Relaxed structures from a DFT study of the Frank partial of vacancy type in CdTe (F-43m)

They can include metastable forms and reference structures, such as a clean host or a free molecule. Learned potentials proposed many of the starting structures, and made any amorphous part.

A clean dipole's atoms and cell (156 Cd and 156 Te atoms), relaxed in r2SCAN:
312
Lattice="25.5112 -24.4798 -2.209 22.8454 24.4798 2.0609 0 0 9.274" pbc="T T T"
Te 21.427 -2.37 -0.157
Cd 16.358 -1.363 -0.166
Cd 31.845 -1.389 -0.174
Cd 34.632 -8.325 -0.062
Te 26.64 -6.157 -0.063
Te 34.769 -5.474 -0.106
Cd 29.287 -5.168 -0.083
Te 29.218 -2.361 -0.144
Cd 24.058 -1.403 -0.145
Te 29.336 -13.579 0.02
Cd 31.967 -12.453 -0.022
Te 23.961 -9.919 0.032
Te 32.066 -9.606 -0.046
Cd 26.64 -8.983 -0.013
Te 39.849 -8.402 -0.043
Cd 21.348 -5.182 -0.021
Te 42.48 -4.351 -0.037
Cd 37.109 -3.734 -0.023
Cd 45.169 -3.353 -0.031
Te 37.144 -0.786 -0.04
Te 45.149 -0.493 -0.045
Cd 42.46 0.47 -0.022
Cd 26.486 -20.261 0.135
Te 26.571 -17.415 0.097
Cd 21.139 -16.478 0.137
Cd 29.257 -16.428 0.052
Te 21.21 -13.633 0.12
Cd 23.916 -12.752 0.069
Cd 18.618 -8.844 0.101
Te 18.656 -6.037 0.055
Cd 2.249 0.454 0.104
Te 23.77 -21.188 0.162
Te 18.404 -17.281 0.171
Cd 15.862 -12.225 0.197
Te 15.833 -9.388 0.241
Cd 10.435 -7.603 0.199
Cd 5.036 -3.354 0.18
Te 4.937 -0.487 0.15
Te 10.403 -4.705 0.309
Cd 13.229 -4.469 0.68
Te 12.6 0.03 1.277
Cd 35.074 0.172 1.708
Cd 14.741 1.875 1.668
Te 20.076 1.421 2.047
Te 17.565 -2.334 2.142
Te 27.778 1.38 2.142
Cd 22.689 2.415 2.112
Te 14.381 4.63 2.11
Cd 16.973 5.849 2.137
Te 33.185 8.509 2.142
Te 16.983 8.694 2.146
Cd 11.631 8.893 2.136
Te 30.68 -5.984 2.236
Cd 33.286 -4.877 2.207
Te 25.301 -2.399 2.176
Te 33.296 -2.063 2.152
Cd 20.193 -1.384 2.158
Cd 27.936 -1.432 2.175
Cd 38.439 0.478 2.249
Te 38.394 3.442 2.207
Cd 41.132 4.32 2.235
Cd 9.027 4.583 2.209
Te 30.385 5.091 2.177
Te 22.453 5.226 2.152
Cd 33.128 5.701 2.168
Cd 25.115 6.159 2.162
Te 9.129 7.459 2.196
Cd 36.014 8.848 2.221
Te 25.075 8.981 2.163
Cd 19.621 9.79 2.156
Cd 27.779 9.834 2.174
Te 35.92 11.728 2.227
Te 11.775 11.753 2.154
Te 19.664 12.634 2.164
Te 27.78 12.66 2.181
Cd 14.266 13.203 2.159
Cd 30.532 13.38 2.187
Cd 22.344 13.622 2.171
Te 30.511 16.23 2.211
Te 22.393 16.465 2.177
Cd 16.948 17.261 2.169
Cd 25.103 17.383 2.19
Te 25.15 20.229 2.197
Cd 33.249 -16.164 2.308
Te 33.353 -13.301 2.295
Cd 27.957 -12.7 2.34
Cd 35.885 -11.948 2.265
Te 28.011 -9.864 2.305
Te 36.033 -9.089 2.256
Cd 30.654 -8.811 2.273
Cd 38.462 -7.526 2.276
Te 22.649 -6.144 2.296
Cd 25.319 -5.219 2.255
Te 38.495 -4.629 2.291
Cd 41.098 -3.422 2.28
Te 41.105 -0.527 2.3
Cd 46.532 0.44 2.272
Cd 30.412 2.279 2.277
Te 6.426 3.357 2.306
Te 30.632 -17.33 2.37
Cd 25.2 -16.507 2.416
Te 25.274 -13.667 2.386
Cd 19.912 -12.629 2.439
Te 19.932 -9.807 2.418
Cd 22.639 -8.964 2.35
Cd 17.332 -5.112 2.374
Te 0.873 -0.482 2.424
Te 8.96 -0.511 2.408
Te 27.868 -21.172 2.453
Cd 22.389 -20.265 2.48
Te 22.491 -17.42 2.455
Cd 17.178 -16.135 2.491
Te 17.152 -13.29 2.509
Te 11.71 -8.752 2.513
Te 6.423 -4.313 2.508
Cd 6.301 0.469 2.474
Cd 14.524 -8.353 2.566
Cd 9.187 -3.456 2.611
Te 14.566 -5.532 2.872
Cd 34.242 2.12 3.319
Te 16.255 1.382 4.034
Te 13.614 -1.915 4.246
Te 23.926 1.415 4.434
Cd 18.836 2.398 4.366
Cd 12.88 5.225 4.441
Te 34.769 -5.474 4.531
Te 21.426 -2.37 4.48
Te 29.218 -2.361 4.493
Cd 16.358 -1.363 4.471
Cd 24.058 -1.403 4.492
Cd 31.845 -1.389 4.463
Cd 26.552 2.386 4.457
Te 10.423 3.692 4.52
Te 34.439 4.667 4.466
Cd 37.272 4.781 4.517
Te 18.46 5.17 4.455
Te 26.423 5.199 4.481
Cd 29.103 6.063 4.492
Cd 21.115 6.157 4.472
Te 37.271 7.688 4.54
Te 13.026 8.102 4.452
Te 29.104 8.874 4.492
Te 21.044 8.974 4.474
Cd 15.556 9.479 4.465
Cd 31.864 9.51 4.46
Cd 23.728 9.912 4.482
Te 15.651 12.343 4.477
Te 31.838 12.344 4.505
Te 23.735 12.742 4.49
Cd 34.637 12.851 4.545
Cd 18.271 13.502 4.482
Cd 26.446 13.629 4.499
Te 18.328 16.358 4.488
Te 26.483 16.468 4.509
Cd 29.224 17.305 4.529
Cd 21.008 17.362 4.495
Te 21.044 20.212 4.498
Cd 23.76 21.144 4.512
Cd 31.967 -12.453 4.615
Te 32.066 -9.606 4.591
Cd 26.64 -8.983 4.624
Te 39.849 -8.402 4.594
Cd 34.632 -8.325 4.575
Te 26.64 -6.157 4.574
Cd 21.348 -5.182 4.616
Cd 29.287 -5.168 4.555
Te 42.48 -4.35 4.6
Cd 37.11 -3.734 4.614
Cd 45.169 -3.353 4.606
Te 37.145 -0.787 4.597
Te 45.149 -0.493 4.592
Cd 42.46 0.47 4.615
Cd 10.225 0.763 4.584
Te 31.739 1.414 4.577
Te 42.5 3.338 4.556
Cd 5.055 4.287 4.624
Te 26.571 -17.415 4.734
Cd 29.257 -16.428 4.689
Te 29.336 -13.579 4.658
Cd 23.916 -12.752 4.706
Te 23.961 -9.919 4.669
Cd 18.618 -8.844 4.738
Te 18.656 -6.037 4.692
Cd 2.249 0.454 4.741
Te 23.77 -21.188 4.799
Cd 26.486 -20.261 4.772
Te 18.404 -17.281 4.808
Cd 21.139 -16.478 4.774
Te 21.21 -13.633 4.757
Cd 15.862 -12.225 4.834
Cd 10.435 -7.603 4.836
Cd 5.036 -3.354 4.817
Te 4.937 -0.487 4.787
Te 15.833 -9.388 4.879
Te 10.403 -4.705 4.946
Cd 13.229 -4.469 5.317
Te 12.6 0.03 5.914
Cd 35.074 0.172 6.344
Cd 14.74 1.875 6.305
Te 20.076 1.421 6.684
Cd 22.689 2.415 6.749
Te 14.381 4.63 6.747
Cd 33.286 -4.877 6.844
Te 25.301 -2.399 6.813
Te 17.565 -2.334 6.779
Te 33.295 -2.063 6.789
Cd 20.192 -1.384 6.795
Cd 27.936 -1.432 6.812
Te 27.778 1.38 6.779
Te 38.394 3.442 6.844
Cd 9.027 4.583 6.846
Te 30.386 5.091 6.814
Te 22.453 5.226 6.789
Cd 33.128 5.701 6.805
Cd 16.973 5.849 6.774
Cd 25.115 6.159 6.799
Te 9.129 7.459 6.833
Te 33.184 8.509 6.779
Te 16.983 8.694 6.783
Cd 11.631 8.893 6.773
Te 25.075 8.981 6.8
Cd 19.621 9.79 6.793
Cd 27.779 9.834 6.811
Te 11.775 11.753 6.791
Te 19.664 12.634 6.801
Te 27.78 12.66 6.818
Cd 14.266 13.204 6.796
Cd 30.532 13.38 6.824
Cd 22.344 13.622 6.808
Te 30.511 16.23 6.848
Te 22.393 16.465 6.814
Cd 16.948 17.261 6.806
Cd 25.103 17.383 6.827
Te 25.15 20.229 6.834
Cd 33.249 -16.164 6.945
Te 33.353 -13.301 6.932
Cd 35.885 -11.948 6.902
Te 28.011 -9.864 6.942
Te 36.033 -9.089 6.893
Cd 30.654 -8.811 6.91
Cd 38.462 -7.526 6.913
Te 22.649 -6.144 6.933
Te 30.68 -5.984 6.873
Cd 25.319 -5.219 6.892
Te 38.495 -4.629 6.928
Cd 41.098 -3.422 6.917
Te 41.105 -0.527 6.937
Cd 46.532 0.44 6.909
Cd 38.439 0.478 6.886
Cd 30.412 2.279 6.914
Te 6.427 3.357 6.943
Cd 41.132 4.32 6.872
Cd 36.014 8.848 6.858
Te 35.92 11.728 6.864
Te 30.632 -17.33 7.007
Te 25.274 -13.667 7.023
Cd 27.957 -12.7 6.977
Cd 22.639 -8.964 6.988
Cd 17.332 -5.112 7.011
Te 8.96 -0.51 7.045
Te 27.868 -21.172 7.09
Cd 22.389 -20.265 7.117
Te 22.491 -17.42 7.092
Cd 25.2 -16.507 7.053
Cd 17.178 -16.135 7.128
Te 17.152 -13.29 7.146
Cd 19.912 -12.629 7.076
Te 19.932 -9.807 7.055
Te 11.71 -8.752 7.15
Te 6.423 -4.313 7.145
Te 0.873 -0.482 7.061
Cd 6.301 0.469 7.111
Cd 14.524 -8.352 7.203
Cd 9.187 -3.456 7.248
Te 14.566 -5.531 7.509
Cd 34.242 2.12 7.955
Te 16.255 1.382 8.671
Te 13.614 -1.915 8.884
Cd 18.836 2.398 9.003
Te 23.925 1.415 9.071
Cd 26.551 2.386 9.094
Te 34.439 4.666 9.102
Cd 12.88 5.225 9.078
Te 18.46 5.169 9.092
Te 26.423 5.199 9.118
Cd 29.103 6.063 9.129
Cd 21.115 6.157 9.109
Te 13.026 8.102 9.089
Te 29.104 8.874 9.129
Te 21.044 8.974 9.111
Cd 15.556 9.479 9.102
Cd 31.864 9.51 9.097
Cd 23.728 9.912 9.119
Te 15.651 12.343 9.114
Te 31.838 12.344 9.142
Te 23.735 12.742 9.127
Cd 18.271 13.502 9.119
Cd 26.446 13.629 9.136
Te 18.328 16.358 9.125
Te 26.483 16.468 9.146
Cd 21.008 17.362 9.132
Te 21.044 20.212 9.135
Cd 23.76 21.144 9.149
Cd 10.225 0.763 9.221
Te 31.74 1.414 9.214
Te 42.5 3.338 9.193
Te 10.423 3.692 9.157
Cd 37.272 4.781 9.154
Te 37.271 7.688 9.177
Cd 34.637 12.851 9.182
Cd 29.224 17.305 9.166
Cd 5.055 4.287 9.261

The stacking fault alone (6 Cd and 6 Te atoms), relaxed in r2SCAN:
12
Lattice="4.0158 0 2.3185 -1.3386 22.731 2.3185 0 0 4.637" pbc="T T T"
Cd 2.008 8.052 2.319
Cd -0.67 15.623 2.319
Te -0.67 18.463 2.319
Cd 0.669 0.477 4.637
Te 0.669 3.321 4.637
Cd 3.346 4.268 4.637
Te 3.346 7.107 4.637
Cd 0.669 11.838 4.637
Te 0.669 14.677 4.637
Te 2.008 10.892 6.956
Cd 2.008 19.412 6.956
Te 2.008 22.257 6.956

A clean dipole's atoms and cell (154 Cd and 154 Te atoms), relaxed in r2SCAN:
308
Lattice="24.6468 -24.4869 -2.3576 23.3113 24.4869 2.1815 0 0 9.274" pbc="T T T"
Te 27.795 -2.473 -0.153
Te 19.967 -2.215 -0.156
Cd 22.642 -1.364 -0.175
Cd 27.691 -16.563 -0.06
Te 27.769 -13.718 -0.073
Cd 30.45 -12.785 -0.093
Te 30.509 -9.94 -0.108
Te 22.425 -9.814 -0.067
Cd 25.126 -8.992 -0.092
Cd 33.127 -8.878 -0.125
Te 38.308 -8.495 -0.126
Cd 40.859 -7.124 -0.138
Te 25.106 -6.164 -0.121
Te 33.241 -6.031 -0.133
Cd 27.775 -5.29 -0.128
Cd 19.866 -5.03 -0.115
Te 40.898 -4.256 -0.139
Cd 35.324 -4.026 -0.137
Cd 43.617 -3.243 -0.143
Cd 30.449 -1.591 -0.143
Te 43.817 -0.396 -0.145
Te 22.133 -21.122 -0.012
Cd 24.866 -20.284 -0.029
Te 24.984 -17.438 -0.039
Cd 19.65 -16.221 -0.014
Te 19.673 -13.378 -0.018
Cd 22.403 -12.645 -0.047
Cd 14.375 -11.925 0.019
Cd 17.118 -8.485 -0.032
Cd 9.092 -7.493 0.028
Te 17.131 -5.665 -0.032
Te 9.146 -4.634 0.049
Cd 3.852 -3.387 0.034
Te 4.066 -0.533 0.033
Cd 9.633 0.145 0.048
Te 14.354 -9.08 0.051
Cd 11.878 -3.851 0.222
Te 12.117 -1.03 0.61
Cd 34.298 -1.774 1.286
Te 15.84 -1.767 1.726
Te 18.69 1.509 1.958
Cd 36.885 -7.645 2.138
Cd 31.704 -5.314 2.09
Te 36.982 -4.691 2.125
Cd 18.541 -1.341 2.135
Te 39.695 -0.34 2.134
Te 34.801 0.789 2.148
Cd 29.41 2.195 2.135
Cd 21.36 2.421 2.093
Te 13.871 4.009 2.103
Cd 31.736 -16.515 2.238
Te 31.834 -13.642 2.228
Cd 26.408 -12.803 2.246
Cd 34.38 -12.341 2.222
Te 26.443 -9.967 2.224
Te 34.593 -9.468 2.205
Cd 29.124 -9.091 2.213
Te 29.081 -6.266 2.182
Te 21.145 -5.998 2.219
Cd 23.834 -5.174 2.204
Cd 39.627 -3.191 2.191
Te 31.749 -2.52 2.198
Te 23.881 -2.352 2.165
Cd 26.551 -1.478 2.177
Cd 45.219 0.518 2.173
Te 26.723 1.333 2.154
Te 37.408 4.114 2.155
Cd 40.155 4.681 2.189
Te 29.441 5.001 2.184
Te 21.494 5.239 2.171
Cd 32.207 5.627 2.237
Cd 15.954 5.878 2.21
Cd 24.179 6.125 2.173
Te 40.23 7.547 2.19
Te 32.186 8.466 2.201
Te 16.129 8.707 2.212
Te 24.161 8.951 2.193
Cd 34.941 9.129 2.19
Cd 18.754 9.843 2.201
Cd 26.871 9.794 2.195
Te 34.915 11.971 2.195
Te 26.89 12.624 2.201
Te 18.818 12.685 2.209
Cd 13.478 13.099 2.237
Cd 29.63 13.388 2.195
Cd 21.506 13.663 2.205
Te 29.661 16.232 2.207
Te 21.583 16.503 2.21
Cd 24.302 17.399 2.207
Te 24.423 20.239 2.211
Te 26.242 -21.21 2.292
Cd 20.752 -20.169 2.303
Te 29.053 -17.476 2.263
Te 20.913 -17.306 2.3
Cd 23.633 -16.497 2.282
Te 23.708 -13.652 2.267
Te 15.639 -12.989 2.342
Cd 18.389 -12.338 2.305
Te 18.389 -9.502 2.3
Cd 21.128 -8.82 2.253
Te 10.331 -8.604 2.342
Cd 15.879 -4.505 2.274
Te 5.709 3.231 2.323
Cd 8.442 4.13 2.296
Te 8.482 7.046 2.295
Cd 10.972 8.474 2.33
Te 11.149 11.361 2.273
Cd 13.099 -7.987 2.373
Te 13.116 -5.155 2.443
Te 5.176 -4.367 2.356
Cd 7.918 -3.514 2.362
Te 8.116 -0.638 2.38
Cd 5.451 0.374 2.369
Cd 37.498 1.365 3.158
Cd 15.045 -1.04 4.232
Te 22.737 1.465 4.385
Cd 25.425 2.33 4.448
Cd 17.644 2.481 4.361
Cd 12.369 4.62 4.376
Te 30.509 -9.946 4.532
Cd 25.133 -8.99 4.543
Cd 33.122 -8.859 4.529
Te 38.237 -8.433 4.505
Cd 40.821 -7.137 4.496
Te 25.137 -6.163 4.514
Te 33.036 -6.017 4.51
Cd 27.812 -5.288 4.508
Cd 19.851 -5.018 4.536
Cd 35.576 -4.928 4.507
Te 40.911 -4.262 4.495
Cd 43.633 -3.241 4.491
Te 27.838 -2.472 4.487
Te 19.9 -2.198 4.454
Cd 30.466 -1.499 4.493
Cd 22.584 -1.35 4.466
Te 43.804 -0.395 4.488
Cd 41.085 0.54 4.493
Te 30.652 1.263 4.496
Cd 33.445 1.666 4.5
Te 41.349 3.464 4.496
Te 33.501 4.535 4.503
Te 25.45 5.149 4.498
Cd 36.28 5.226 4.501
Te 17.57 5.276 4.469
Cd 28.151 5.975 4.501
Cd 20.221 6.233 4.482
Te 36.196 8.068 4.506
Cd 38.967 8.642 4.507
Te 28.162 8.799 4.511
Te 20.164 9.041 4.519
Cd 14.695 9.431 4.526
Cd 30.91 9.514 4.51
Cd 22.862 9.933 4.511
Te 30.898 12.349 4.517
Te 22.871 12.758 4.521
Cd 33.65 13.038 4.512
Cd 17.449 13.566 4.529
Cd 25.588 13.618 4.518
Te 17.546 16.426 4.542
Te 25.645 16.451 4.524
Cd 28.381 17.272 4.525
Cd 20.236 17.436 4.532
Te 20.334 20.28 4.529
Cd 23.068 21.188 4.529
Te 23.265 24.032 4.527
Te 22.13 -21.12 4.62
Cd 24.863 -20.283 4.611
Te 24.985 -17.437 4.602
Cd 27.692 -16.562 4.587
Cd 19.653 -16.228 4.618
Te 27.765 -13.718 4.567
Te 19.68 -13.385 4.616
Cd 30.447 -12.791 4.55
Cd 22.409 -12.647 4.586
Te 22.434 -9.816 4.566
Cd 17.1 -8.44 4.608
Te 17.1 -5.607 4.6
Te 9.866 3.192 4.616
Cd 4.324 4.157 4.64
Te 12.431 7.609 4.606
Te 14.864 12.31 4.554
Cd 14.375 -11.907 4.665
Te 14.343 -9.058 4.702
Cd 9.073 -7.528 4.66
Te 9.118 -4.673 4.677
Cd 3.852 -3.388 4.676
Te 4.053 -0.535 4.688
Cd 9.611 0.248 4.657
Cd 1.364 0.432 4.67
Te 14.922 1.801 4.665
Cd 11.883 -4.062 4.778
Te 12.104 -1.209 4.771
Cd 37.504 1.363 5.833
Te 18.966 1.509 6.635
Cd 34.41 -12.386 6.847
Te 34.606 -9.499 6.835
Cd 29.122 -9.089 6.848
Te 29.079 -6.265 6.837
Te 21.157 -6.002 6.841
Cd 23.843 -5.17 6.824
Cd 39.63 -3.194 6.804
Te 31.752 -2.515 6.79
Te 23.884 -2.346 6.77
Te 15.862 -1.762 6.836
Cd 26.554 -1.467 6.792
Cd 18.665 -1.285 6.817
Cd 45.211 0.519 6.806
Te 34.808 0.786 6.846
Te 26.679 1.345 6.787
Cd 29.373 2.192 6.841
Cd 21.618 2.459 6.762
Te 37.409 4.11 6.844
Cd 40.156 4.679 6.806
Te 29.439 5 6.817
Te 21.505 5.267 6.804
Cd 32.205 5.627 6.768
Cd 16.242 6.009 6.817
Cd 24.188 6.149 6.822
Te 40.232 7.544 6.817
Te 32.185 8.466 6.817
Te 24.163 8.969 6.834
Cd 34.941 9.135 6.822
Cd 26.877 9.797 6.828
Cd 18.791 9.888 6.843
Te 34.917 11.977 6.831
Te 26.884 12.625 6.838
Cd 29.625 13.377 6.842
Cd 21.524 13.674 6.844
Te 29.643 16.219 6.847
Te 21.595 16.511 6.848
Cd 24.314 17.403 6.846
Te 26.25 -21.209 6.926
Cd 20.776 -20.155 6.943
Te 29.071 -17.477 6.901
Te 20.915 -17.294 6.94
Cd 23.633 -16.489 6.919
Cd 31.763 -16.52 6.888
Te 23.706 -13.645 6.908
Te 31.844 -13.649 6.866
Cd 26.406 -12.799 6.886
Cd 18.395 -12.339 6.933
Te 26.441 -9.965 6.865
Te 18.394 -9.503 6.914
Cd 21.133 -8.825 6.883
Cd 36.886 -7.66 6.878
Cd 31.698 -5.306 6.924
Te 36.989 -4.702 6.884
Te 39.7 -0.343 6.854
Te 5.726 3.233 6.948
Cd 8.458 4.162 6.934
Te 8.47 7.063 6.91
Cd 10.958 8.48 6.861
Te 16.148 8.807 6.858
Te 11.164 11.366 6.874
Te 18.832 12.719 6.853
Cd 13.469 13.153 6.858
Te 24.423 20.242 6.85
Te 15.647 -12.995 6.972
Te 10.328 -8.6 6.983
Cd 13.089 -7.962 7.032
Cd 15.841 -4.607 6.951
Te 5.188 -4.362 6.993
Cd 7.937 -3.518 6.995
Te 8.171 -0.637 6.99
Cd 5.49 0.375 6.994
Te 13.724 4.53 6.989
Te 13.066 -5.11 7.144
Cd 13.059 -0.941 7.352
Te 14.727 1.922 7.436
Cd 34.299 -1.775 7.711
Cd 17.583 2.502 8.813
Cd 41.139 0.626 9.132
Te 30.71 1.203 9.118
Te 22.767 1.456 9.113
Cd 33.491 1.876 9.13
Cd 25.443 2.335 9.126
Te 41.367 3.513 9.134
Te 33.435 4.676 9.139
Te 25.473 5.154 9.133
Cd 36.215 5.25 9.136
Cd 28.174 5.996 9.138
Cd 20.202 6.183 9.13
Te 36.206 8.09 9.141
Cd 38.983 8.636 9.141
Te 28.168 8.813 9.148
Cd 30.924 9.492 9.148
Te 9.82 3.197 9.248
Te 17.525 5.246 9.175
Te 12.335 7.779 9.226
Te 20.149 9 9.158
Cd 14.698 9.459 9.188
Cd 22.842 9.917 9.155
Te 14.853 12.331 9.176
Te 30.906 12.335 9.155
Te 22.865 12.745 9.163
Cd 33.653 13.04 9.152
Cd 17.443 13.576 9.173
Cd 25.582 13.611 9.159
Te 17.545 16.433 9.167
Te 25.645 16.446 9.165
Cd 28.381 17.276 9.167
Cd 20.236 17.437 9.164
Te 20.331 20.281 9.171
Cd 23.064 21.188 9.168
Te 23.256 24.032 9.167
Cd 1.373 0.433 9.298
Cd 4.337 4.155 9.268
Cd 12.133 4.895 9.399
